Relaxed structures from a DFT study of these cases:
- an O vacancy with added 2 H near the interface of amorphous HfO2 on amorphous InGaZnO4
- an O vacancy near the interface of amorphous HfO2 on amorphous InGaZnO4

They can include metastable forms and reference structures, such as a clean host or a free molecule. Learned potentials proposed many of the starting structures, and made any amorphous part.

A periodic cell (Ga20H2Hf40In20O159Zn20), relaxed in HSE06:
261
Lattice="11 0 0 0 11 0 0 0 26.3517" pbc="T T T"
O 7.905 1.065 0.032
O 6.075 8.443 0.071
In 1.714 9.367 0.245
O 4.371 5.783 0.448
O 5.176 0.133 0.495
Ga 0.869 4.379 0.72
O 3.428 8.334 0.698
In 9.528 2.204 0.872
O 10.4 5.667 0.924
Zn 5.233 2.074 1.008
O 0.17 8.039 1.115
O 7.663 9.805 1.51
Zn 6.978 7.519 1.571
O 7.195 5.446 1.657
In 4.836 9.607 1.828
In 1.889 1.079 1.938
In 9.703 9.6 1.873
O 0.742 10.345 1.858
Zn 7.276 0.624 2.04
O 0.785 2.89 2.002
O 1.847 5.415 1.974
O 3.659 2.18 2.223
Ga 8.991 5.543 2.246
In 3.621 6.653 2.223
O 8.776 7.479 2.318
O 6.633 2.453 2.357
Ga 0.619 6.798 2.436
O 9.257 0.913 2.646
O 9.241 3.7 2.636
O 5.362 7.784 2.767
O 3.203 10.47 2.844
Zn 2.939 3.817 2.884
Zn 6.181 4.25 2.852
O 1.95 7.856 3.11
O 5.865 10.88 3.387
O 4.507 4.917 3.45
O 10.462 5.96 3.646
Ga 1.619 9.643 3.574
Zn 4.239 0.955 3.723
Zn 8.145 2.48 3.829
In 0.104 3.883 3.798
O 10.297 9.328 3.927
O 1.221 0.627 4.112
O 7.667 6.001 4.525
In 9.118 7.624 4.519
In 10.194 0.404 4.597
O 1.997 4.045 4.58
In 5.8 7.2 4.728
Ga 6.848 10.395 4.833
O 3.686 6.861 4.914
O 6.784 3.273 5.048
O 7.285 8.663 4.974
O 8.182 0.676 5.237
O 10.216 2.656 5.192
O 3.742 1.701 5.419
O 2.056 9.441 5.43
In 3.643 4.86 5.531
Ga 7.259 4.824 5.882
In 2.022 0.615 6.101
Zn 5.437 2.165 6.073
Ga 3.004 8.029 6.111
O 5.979 0.09 6.315
O 5.637 5.634 6.285
O 9.912 7.505 6.469
O 10.961 10.745 6.497
O 4.751 8.478 6.705
Zn 0.389 8.791 6.759
Ga 10.634 3.042 6.945
Ga 7.737 0.969 7.088
O 0.068 4.757 7.42
O 8.321 4.89 7.395
O 1.826 7.412 7.359
O 3.306 4.497 7.547
Ga 4.882 10.147 7.457
O 0.999 1.916 7.606
Ga 9.756 6.082 7.577
O 6.472 2.233 7.713
Zn 5.544 6.969 7.719
O 3.138 10.696 7.709
O 9.194 2.163 7.772
Zn 1.751 5.592 8.062
O 8.455 10.586 8.069
In 10.393 0.368 8.432
O 7.17 7.279 8.693
O 0.607 9.513 8.83
In 7.785 3.45 8.923
O 5.753 10.4 9.02
Zn 2.021 2.25 9.172
Ga 4.196 4.526 9.248
O 4.488 6.432 9.234
O 10.234 6.635 9.328
In 7.546 9.19 9.255
Ga 2.386 9.983 9.266
Zn 5.489 1.358 9.464
O 3.93 2.673 9.56
O 6.094 4.482 10.003
Ga 10.894 8.297 10.04
O 2.399 5.357 10.096
O 3.623 8.898 10.072
O 2.136 0.456 10.279
O 7.152 1.959 10.291
O 10.086 0.88 10.392
In 6.305 6.6 10.549
Ga 3.146 7.103 10.535
O 8.979 3.94 10.625
O 9.275 8.993 10.572
Ga 9.607 5.664 10.786
O 1.348 2.737 10.956
O 1.374 7.851 11.05
O 6.494 8.759 11.079
Ga 4.919 9.788 11.179
O 5.005 0.622 11.31
In 8.318 0.685 11.362
Zn 0.634 0.565 11.556
In 3.371 1.831 11.573
Ga 1.7 4.393 11.63
O 8.158 6.412 11.61
Zn 6.796 3.385 11.698
O 4.524 6.691 11.833
O 10.988 5.18 11.902
O 3.465 3.894 12.199
In 9.87 3.226 12.482
In 8.571 8.426 12.494
O 0.291 9.901 12.568
O 7.912 2.161 12.896
Ga 4.45 5.225 12.893
Ga 1.041 8.263 12.939
O 4.317 9.386 12.889
O 8.04 10.486 12.973
O 10.734 1.51 13.177
O 6.186 4.532 13.184
O 2.597 0.982 13.3
O 2.018 6.661 13.427
O 10.376 7.446 13.352
O 1.103 3.859 13.602
Zn 7.777 5.795 13.747
Zn 5.619 8.378 13.761
O 7.291 7.631 13.859
Zn 10.248 10.664 13.94
O 9.364 4.576 14.005
Hf 0.232 5.703 14.13
Zn 3.217 10.299 14.134
Hf 1.381 2.058 14.459
Hf 7.369 0.927 14.59
O 4.27 5.5 14.729
O 1.861 8.811 14.732
O 5.597 2.224 15.054
Hf 3.022 7.143 15.286
O 8.894 10.833 15.345
Hf 5.665 4.201 15.383
O 0.601 0.258 15.507
O 4.773 8.177 15.515
O 8.367 2.306 15.716
O 6.024 10.774 15.68
O 2.823 2.556 15.839
O 7.335 5.184 15.758
O 1.637 5.679 15.774
O 0.024 2.733 15.916
O 10.194 5.932 15.925
O 3.23 10.731 16.041
Hf 9.234 4.172 16.202
Hf 9.927 1.09 16.541
Hf 4.484 1.181 16.482
Hf 1.327 9.676 16.706
O 7.615 7.796 16.85
Hf 6.03 9.055 16.966
O 10.837 8.189 17.119
O 2.449 7.809 17.156
O 5.389 4.312 17.332
Hf 0.595 6.311 17.441
Hf 1.729 3.253 17.488
O 10.848 4.24 17.671
O 10.367 10.527 17.761
O 5.888 1.44 17.944
Hf 6.935 6.061 17.884
O 8.355 4.523 17.982
O 5.285 7.405 18.078
Hf 9.068 8.649 18.121
O 3.497 2.25 18.244
O 7.555 10.018 18.245
O 9.357 1.887 18.311
O 2.047 5.049 18.431
O 2.18 10.197 18.385
O 4.944 9.983 18.484
O 1.034 1.839 18.657
Hf 5.314 3.096 19.052
Hf 3.614 8.448 19.055
O 8.21 7.075 19.173
O 10.65 6.11 19.346
Hf 9.824 3.688 19.365
H 6.257 5.013 19.45
Hf 9.962 0.367 19.642
Hf 6.369 0.207 19.665
Hf 2.641 0.772 19.674
O 1.761 7.726 19.733
O 10.08 9.085 19.884
O 6.966 2.384 20.046
H 3.483 5.524 20.121
O 4.624 1.254 20.318
Hf 1.509 5.744 20.372
O 8.233 0.007 20.616
O 3.057 9.909 20.617
O 0.719 0.172 20.692
O 0.475 4.024 20.704
O 8.672 4.673 20.651
O 9.879 2.086 20.762
O 4.355 7.702 20.783
Hf 9.287 6.606 20.946
O 4.93 3.789 20.967
Hf 0.88 9.08 21.037
O 2.409 2.148 21.27
O 6.05 10.017 21.431
Hf 7.164 3.647 21.63
O 0.176 7.092 21.741
Hf 4.476 5.791 21.771
O 7.977 7.89 21.797
Hf 0.516 2.249 21.854
O 6.481 5.48 22.153
O 2.429 5.911 22.165
Hf 4.168 2.296 22.348
Hf 4.223 9.269 22.28
Hf 7.974 9.82 22.292
O 10.126 9.628 22.529
O 2.126 8.713 22.622
O 4.063 0.264 22.855
O 6.138 2.376 22.914
O 8.974 5.813 22.916
O 8.524 3.114 23.127
O 4.086 4.29 23.239
O 5.044 7.48 23.188
O 0.698 0.841 23.461
O 0.342 3.385 23.515
Hf 7.242 6.832 23.548
Hf 1.468 7.039 23.527
O 8.557 0.246 23.898
O 7.312 8.859 24.04
O 3.255 2.125 24.305
Hf 9.664 4.423 24.27
Hf 10.413 10.476 24.338
Hf 7.365 1.998 24.523
O 6.134 0.335 24.598
O 0.042 6.055 24.627
O 3.934 9.333 24.564
O 2.914 6.404 24.749
Hf 4.133 0.282 24.913
O 5.868 5.864 24.853
O 0.603 8.678 24.897
Hf 1.207 2.099 25.024
Hf 4.006 4.4 25.22
O 8.418 6.412 25.315
Hf 4.553 7.463 25.347
O 8.273 3.588 25.587
O 5.55 3.129 25.757
O 9.299 9.31 25.845
Hf 7.285 10.05 25.772
O 10.782 0.858 25.892
O 10.743 3.401 25.93
Hf 10.106 7.311 25.876
O 2.267 3.722 26.023
O 2.371 0.432 26.15
Zn 6.909 4.875 26.18

A periodic cell (Ga20H2Hf40In20O159Zn20, charge +3, net moment 1 μB), relaxed in HSE06:
261
Lattice="11 0 0 0 11 0 0 0 26.3517" pbc="T T T"
O 6.06 8.476 0.082
In 1.675 9.399 0.288
O 4.316 5.841 0.425
O 5.188 0.155 0.498
O 3.407 8.369 0.688
Ga 0.756 4.368 0.755
O 10.26 5.605 0.77
In 9.59 2.115 1.038
Zn 5.212 2.122 1.088
O 0.165 8.006 1.119
O 7.666 9.881 1.466
Zn 6.94 7.524 1.601
O 7.146 5.465 1.657
In 4.82 9.639 1.871
O 0.708 10.344 1.877
In 1.856 1.081 2.032
O 0.672 2.85 1.99
O 1.778 5.42 1.959
In 9.672 9.59 1.96
Zn 7.261 0.643 2.123
Ga 8.958 5.544 2.203
O 3.618 2.186 2.256
In 3.616 6.642 2.292
O 8.76 7.509 2.261
O 6.652 2.459 2.365
Ga 0.641 6.838 2.489
O 9.257 0.835 2.709
O 9.21 3.699 2.662
O 5.34 7.809 2.776
Zn 2.938 3.831 2.918
O 3.181 10.484 2.859
Zn 6.234 4.247 2.985
O 1.98 7.881 3.112
O 4.498 4.931 3.427
O 5.845 10.883 3.419
O 10.425 5.974 3.585
Ga 1.61 9.649 3.634
Zn 4.221 0.963 3.774
In 0.074 3.902 3.838
Zn 8.176 2.487 3.948
O 10.329 9.29 3.967
O 1.208 0.617 4.146
O 7.648 6.004 4.505
In 9.107 7.605 4.543
O 1.975 4.08 4.578
In 10.19 0.373 4.68
In 5.785 7.23 4.762
O 3.67 6.854 4.924
Ga 6.83 10.405 4.878
O 6.738 3.317 5.032
O 7.293 8.677 4.955
O 10.183 2.652 5.208
O 8.165 0.697 5.261
O 3.723 1.724 5.449
O 2.071 9.441 5.465
In 3.651 4.848 5.558
Ga 7.257 4.848 5.898
Zn 5.412 2.186 6.125
Ga 3.011 8.02 6.145
In 2.03 0.612 6.155
O 5.638 5.654 6.298
O 5.98 0.085 6.37
O 9.923 7.5 6.475
O 10.972 10.738 6.546
O 4.769 8.465 6.722
Zn 0.394 8.787 6.795
Ga 10.632 3.039 6.969
Ga 7.74 0.967 7.127
O 0.087 4.755 7.413
O 8.336 4.881 7.393
O 1.841 7.422 7.409
Ga 4.895 10.124 7.506
O 3.325 4.494 7.58
Ga 9.771 6.073 7.577
O 0.993 1.913 7.652
O 6.472 2.236 7.739
Zn 5.564 6.966 7.747
O 9.2 2.153 7.796
O 3.16 10.694 7.75
Zn 1.764 5.585 8.061
O 8.473 10.593 8.113
In 10.403 0.39 8.491
O 7.218 7.247 8.702
In 7.804 3.452 8.933
O 0.623 9.536 8.875
O 5.763 10.357 9.091
Zn 2.022 2.233 9.215
Ga 4.216 4.497 9.273
O 4.554 6.406 9.291
O 10.287 6.628 9.325
In 7.604 9.151 9.264
Ga 2.41 9.962 9.291
Zn 5.52 1.353 9.465
O 3.934 2.641 9.588
Ga 10.934 8.274 10.039
O 6.116 4.43 10.075
O 2.467 5.338 10.134
O 3.663 8.867 10.067
O 2.192 0.431 10.336
O 7.197 1.931 10.295
O 10.095 0.911 10.485
In 6.373 6.542 10.543
O 9.094 3.909 10.563
Ga 3.215 7.085 10.56
O 9.328 8.979 10.62
Ga 9.696 5.628 10.763
O 1.312 2.708 11.018
O 1.425 7.833 11.055
O 6.565 8.714 11.121
Ga 4.992 9.784 11.105
In 8.272 0.558 11.34
O 5.106 0.612 11.366
Zn 0.666 0.504 11.568
In 3.431 1.773 11.582
Ga 1.778 4.362 11.625
O 8.228 6.327 11.614
Zn 6.777 3.257 11.723
O 0.068 5.153 11.906
O 4.615 6.655 11.924
O 3.525 3.829 12.199
In 9.974 3.102 12.31
In 8.579 8.349 12.5
O 0.426 9.919 12.67
O 4.346 9.324 12.813
O 7.944 2.062 12.912
Ga 4.528 5.127 12.899
Ga 1.098 8.242 12.9
O 8.197 10.427 13.06
O 10.786 1.485 13.267
O 6.232 4.399 13.257
O 10.438 7.425 13.321
O 2.692 0.986 13.36
O 2.088 6.634 13.424
Zn 5.589 8.143 13.529
O 1.225 3.855 13.641
Zn 7.856 5.674 13.614
O 7.287 7.496 13.834
O 9.474 4.467 13.948
Zn 10.195 10.632 13.908
Hf 0.278 5.681 14.05
Zn 3.298 10.265 14.031
Hf 1.418 2.057 14.435
Hf 7.454 0.896 14.589
O 1.958 8.76 14.73
O 4.315 5.387 14.765
O 5.673 2.165 15.117
Hf 3.081 7.048 15.232
Hf 5.736 4.131 15.411
O 4.839 8.06 15.458
O 8.936 10.797 15.451
O 0.61 0.232 15.62
O 8.439 2.271 15.743
O 7.439 5.117 15.676
O 6.07 10.721 15.689
O 1.705 5.646 15.793
O 2.905 2.522 15.862
O 10.239 5.969 15.853
O 0.095 2.687 15.964
O 3.324 10.648 15.984
Hf 9.391 4.113 16.081
Hf 4.504 1.129 16.465
Hf 9.948 1.068 16.616
Hf 1.46 9.671 16.556
O 7.704 7.824 16.692
Hf 6.044 9.01 16.791
O 10.888 8.293 17.071
O 2.505 7.792 17.168
Hf 1.798 3.309 17.448
Hf 0.623 6.381 17.35
O 5.615 4.246 17.463
O 10.991 4.327 17.559
Hf 7.251 6.044 17.587
O 8.549 4.535 17.882
O 5.856 1.286 18.043
O 5.502 7.043 17.998
O 10.155 10.605 17.999
Hf 9.095 8.738 18.064
O 3.462 2.151 18.241
O 7.443 9.911 18.238
O 2.173 10.286 18.326
O 9.32 2.024 18.386
O 4.918 9.676 18.408
O 2.171 5.089 18.474
O 1.006 2.028 18.74
H 4.963 6.73 18.758
O 8.276 7.068 19.01
Hf 3.284 8.531 19.027
Hf 5.168 2.985 19.08
H 7.698 2.636 19.326
Hf 10.069 3.846 19.312
O 10.732 6.083 19.274
Hf 6.172 10.866 19.605
Hf 2.526 0.821 19.712
O 1.476 7.92 19.705
Hf 9.792 0.565 19.762
O 7.036 2.844 20.009
O 9.879 8.839 19.974
O 3.837 6.845 20.11
Hf 1.582 5.9 20.286
O 4.671 1.269 20.351
O 8.74 4.819 20.427
O 0.618 0.143 20.608
O 8.035 0.073 20.613
O 3.17 9.909 20.584
O 4.505 3.953 20.698
O 0.597 4.151 20.733
O 9.849 2.295 20.831
Hf 9.308 6.747 20.792
Hf 0.607 9.128 21.145
O 2.387 2.074 21.369
O 5.938 9.82 21.389
Hf 4.452 5.765 21.844
O 0.109 7.087 21.769
O 7.988 7.85 21.837
Hf 7.682 3.838 21.859
Hf 0.515 2.456 21.971
O 6.441 5.42 22.065
O 2.391 5.884 22.118
Hf 4.232 2.375 22.343
Hf 7.882 9.799 22.33
Hf 4.112 9.418 22.41
O 10.043 9.652 22.494
O 2.064 8.754 22.571
O 6.279 2.58 22.797
O 8.785 5.481 22.809
O 4.125 0.354 22.895
O 4.915 7.522 22.866
O 4.103 4.281 23.228
O 8.862 2.916 23.25
O 0.608 0.917 23.448
Hf 7.204 6.806 23.518
Hf 1.45 7.041 23.502
O 0.489 3.532 23.608
O 8.493 0.173 23.888
O 7.13 8.86 23.998
O 3.249 2.173 24.311
Hf 9.655 4.491 24.438
Hf 10.374 10.495 24.38
Hf 7.434 2.018 24.518
O 6.116 0.454 24.599
O 0.014 6.119 24.581
O 3.939 9.396 24.551
O 2.92 6.434 24.683
O 5.796 5.993 24.793
O 0.587 8.716 24.884
Hf 4.128 0.376 24.997
Hf 1.184 2.08 25.064
O 8.458 6.483 25.126
Hf 3.864 4.44 25.239
O 8.033 3.775 25.426
Hf 4.511 7.527 25.422
O 9.23 9.299 25.766
Hf 7.252 10.101 25.778
O 10.802 0.763 25.907
O 5.377 3.237 25.857
O 10.619 3.292 25.949
Hf 10.087 7.371 25.87
O 2.15 3.756 26.032
O 2.37 0.473 26.168
Zn 6.653 4.868 26.246
O 7.969 1.145 26.341

A periodic cell (Ga20H2Hf40In20O159Zn20, charge +1, net moment 1 μB), relaxed in HSE06:
261
Lattice="11 0 0 0 11 0 0 0 26.3517" pbc="T T T"
O 6.078 8.521 0.122
In 1.661 9.425 0.298
O 5.162 0.2 0.529
O 4.299 5.909 0.5
Ga 0.766 4.385 0.73
O 3.4 8.424 0.742
O 10.324 5.68 0.882
In 9.632 2.121 0.995
Zn 5.198 2.148 1.081
O 0.122 8.07 1.121
O 7.701 9.895 1.464
O 7.164 5.481 1.639
Zn 6.942 7.537 1.621
In 4.822 9.675 1.889
O 0.707 10.379 1.896
In 1.871 1.097 2.028
O 0.671 2.858 1.969
O 1.785 5.419 1.967
In 9.683 9.605 1.969
Zn 7.268 0.676 2.058
O 3.616 2.209 2.274
Ga 8.952 5.566 2.256
O 8.746 7.525 2.329
O 6.639 2.479 2.377
In 3.588 6.688 2.362
Ga 0.59 6.821 2.437
O 9.254 0.882 2.705
O 9.212 3.721 2.665
O 5.344 7.84 2.802
Zn 2.927 3.864 2.9
Zn 6.209 4.279 2.921
O 3.177 10.495 2.899
O 1.915 7.882 3.108
O 4.497 4.939 3.44
O 5.86 10.916 3.406
O 10.426 5.99 3.631
Ga 1.578 9.66 3.634
Zn 4.226 0.984 3.782
In 0.072 3.911 3.828
Zn 8.143 2.503 3.902
O 10.331 9.327 3.982
O 1.203 0.647 4.153
O 7.647 6.02 4.516
O 1.971 4.086 4.574
In 9.114 7.628 4.562
In 10.183 0.417 4.674
In 5.792 7.254 4.779
O 3.659 6.862 4.898
Ga 6.837 10.429 4.863
O 6.74 3.318 5.047
O 7.299 8.701 4.976
O 10.189 2.671 5.214
O 8.162 0.717 5.263
O 3.715 1.741 5.457
O 2.045 9.442 5.465
In 3.649 4.847 5.552
Ga 7.248 4.855 5.896
Zn 5.409 2.205 6.12
Ga 2.993 8.021 6.127
In 2.018 0.629 6.15
O 5.962 0.102 6.345
O 5.628 5.669 6.296
O 9.909 7.517 6.502
O 10.959 10.755 6.542
O 4.755 8.47 6.698
Zn 0.388 8.8 6.799
Ga 10.623 3.053 6.973
Ga 7.729 0.984 7.122
O 0.068 4.768 7.431
O 8.316 4.897 7.403
O 1.835 7.417 7.395
Ga 4.88 10.136 7.479
O 0.986 1.928 7.643
O 3.309 4.499 7.574
Ga 9.752 6.085 7.599
O 6.459 2.244 7.739
O 3.14 10.688 7.735
O 9.187 2.171 7.801
Zn 5.537 6.974 7.752
Zn 1.752 5.59 8.073
O 8.452 10.599 8.098
In 10.387 0.388 8.478
O 7.183 7.265 8.709
In 7.782 3.464 8.937
O 0.604 9.52 8.858
O 5.743 10.37 9.06
Zn 2.014 2.243 9.204
Ga 4.196 4.511 9.271
O 4.505 6.421 9.274
In 7.568 9.174 9.264
Ga 2.388 9.965 9.284
O 10.249 6.625 9.352
Zn 5.494 1.352 9.465
O 3.927 2.654 9.578
Ga 10.903 8.284 10.048
O 6.089 4.463 10.052
O 2.421 5.342 10.136
O 3.633 8.878 10.08
O 2.155 0.437 10.309
O 7.158 1.95 10.296
O 10.076 0.897 10.452
O 9.004 3.925 10.628
In 6.33 6.576 10.559
Ga 3.168 7.09 10.564
O 9.291 8.987 10.602
Ga 9.638 5.642 10.8
O 1.339 2.707 11.006
O 1.387 7.846 11.061
O 6.527 8.739 11.112
Ga 4.948 9.783 11.141
O 5.055 0.613 11.345
In 8.269 0.617 11.348
Zn 0.64 0.545 11.569
In 3.397 1.796 11.575
Ga 1.728 4.367 11.646
O 8.18 6.371 11.638
Zn 6.776 3.329 11.709
O 0.008 5.141 11.932
O 4.562 6.675 11.885
O 3.493 3.851 12.211
In 9.858 3.169 12.442
In 8.57 8.382 12.5
O 0.329 9.912 12.617
O 7.903 2.11 12.911
Ga 4.493 5.17 12.886
Ga 1.053 8.258 12.923
O 4.33 9.354 12.853
O 8.118 10.458 13.024
O 10.728 1.5 13.244
O 6.213 4.472 13.228
O 2.613 0.964 13.311
O 2.045 6.642 13.403
O 10.402 7.428 13.353
O 1.169 3.856 13.65
Zn 7.804 5.746 13.731
Zn 5.62 8.286 13.662
O 7.302 7.58 13.879
Zn 10.169 10.636 13.912
O 9.404 4.53 14.019
Hf 0.256 5.69 14.107
Zn 3.267 10.288 14.086
Hf 1.379 2.039 14.43
Hf 7.395 0.909 14.604
O 4.279 5.437 14.731
O 1.898 8.783 14.724
O 5.627 2.185 15.114
Hf 3.064 7.101 15.207
Hf 5.688 4.16 15.397
O 8.889 10.797 15.406
O 4.801 8.127 15.467
O 0.594 0.224 15.571
O 8.415 2.284 15.725
O 6.037 10.749 15.695
O 7.365 5.124 15.778
O 1.676 5.71 15.78
O 2.845 2.454 15.853
O 10.23 5.94 15.919
O 0.076 2.691 15.969
O 3.263 10.669 16.009
Hf 9.305 4.146 16.182
Hf 4.541 1.096 16.521
Hf 9.935 1.056 16.569
Hf 1.421 9.677 16.626
O 7.642 7.761 16.835
Hf 6.035 8.998 16.919
O 2.496 7.766 17.146
O 10.852 8.246 17.086
O 5.374 4.316 17.365
Hf 0.619 6.399 17.387
Hf 1.781 3.117 17.457
O 0.079 4.303 17.646
Hf 6.966 6.019 17.858
O 10.22 10.542 17.906
O 5.952 1.429 17.989
O 8.496 4.583 17.955
O 5.301 7.389 18.066
Hf 9.049 8.661 18.118
O 9.44 2.026 18.303
O 3.527 2.168 18.263
O 7.493 9.955 18.256
O 2.31 5.059 18.44
H 3.225 5.367 18.379
O 4.913 9.962 18.403
O 2.224 10.173 18.355
O 1.066 1.764 18.653
Hf 3.531 8.378 18.942
Hf 5.348 3.095 19.113
O 8.185 7.046 19.148
Hf 10.01 3.841 19.33
O 10.73 6.064 19.31
H 6.311 4.952 19.466
Hf 6.346 0.142 19.627
O 1.572 7.87 19.619
Hf 9.95 0.547 19.664
Hf 2.693 0.704 19.683
O 9.952 8.776 19.977
O 6.955 2.466 20.164
O 3.676 6.632 20.163
O 4.663 1.229 20.342
Hf 1.587 5.947 20.426
O 8.245 0.029 20.597
O 0.706 0.078 20.613
O 0.702 4.085 20.634
O 8.781 4.76 20.569
O 3.28 9.757 20.565
O 9.955 2.246 20.759
O 4.467 3.852 20.797
Hf 9.309 6.719 20.866
Hf 0.727 9.078 21.059
O 2.417 1.98 21.337
O 6.044 9.959 21.387
Hf 7.484 3.659 21.687
O 0.214 7.047 21.745
Hf 4.47 5.694 21.848
O 7.949 7.87 21.809
Hf 0.575 2.41 21.902
O 6.463 5.331 22.177
O 2.394 5.822 22.242
Hf 7.948 9.804 22.281
Hf 4.205 2.345 22.352
Hf 4.215 9.401 22.364
O 10.122 9.583 22.513
O 2.12 8.737 22.57
O 5.01 7.509 22.732
O 8.912 5.731 22.846
O 4.145 0.32 22.903
O 6.214 2.497 22.894
O 8.791 2.961 23.09
O 4.109 4.258 23.292
O 0.638 0.913 23.436
O 0.461 3.507 23.548
Hf 7.21 6.824 23.501
Hf 1.482 7.078 23.547
O 8.545 0.199 23.858
O 7.165 8.88 23.997
O 3.227 2.116 24.313
Hf 9.671 4.482 24.274
Hf 10.422 10.481 24.33
Hf 7.478 1.992 24.464
O 6.141 0.441 24.641
O 0.03 6.113 24.612
O 3.987 9.364 24.552
O 2.948 6.49 24.73
O 5.774 6.045 24.83
O 0.623 8.718 24.898
Hf 4.139 0.345 24.991
Hf 1.197 2.1 25.038
O 8.402 6.505 25.223
O 8.086 3.762 25.334
Hf 3.903 4.51 25.282
Hf 4.52 7.56 25.511
O 9.263 9.314 25.74
Hf 7.298 10.092 25.76
O 10.815 0.799 25.887
O 5.388 3.325 25.924
O 10.63 3.363 25.921
Hf 10.072 7.358 25.864
O 2.173 3.779 26.015
O 2.376 0.46 26.178
Zn 6.771 4.907 26.181
O 7.986 1.159 26.341
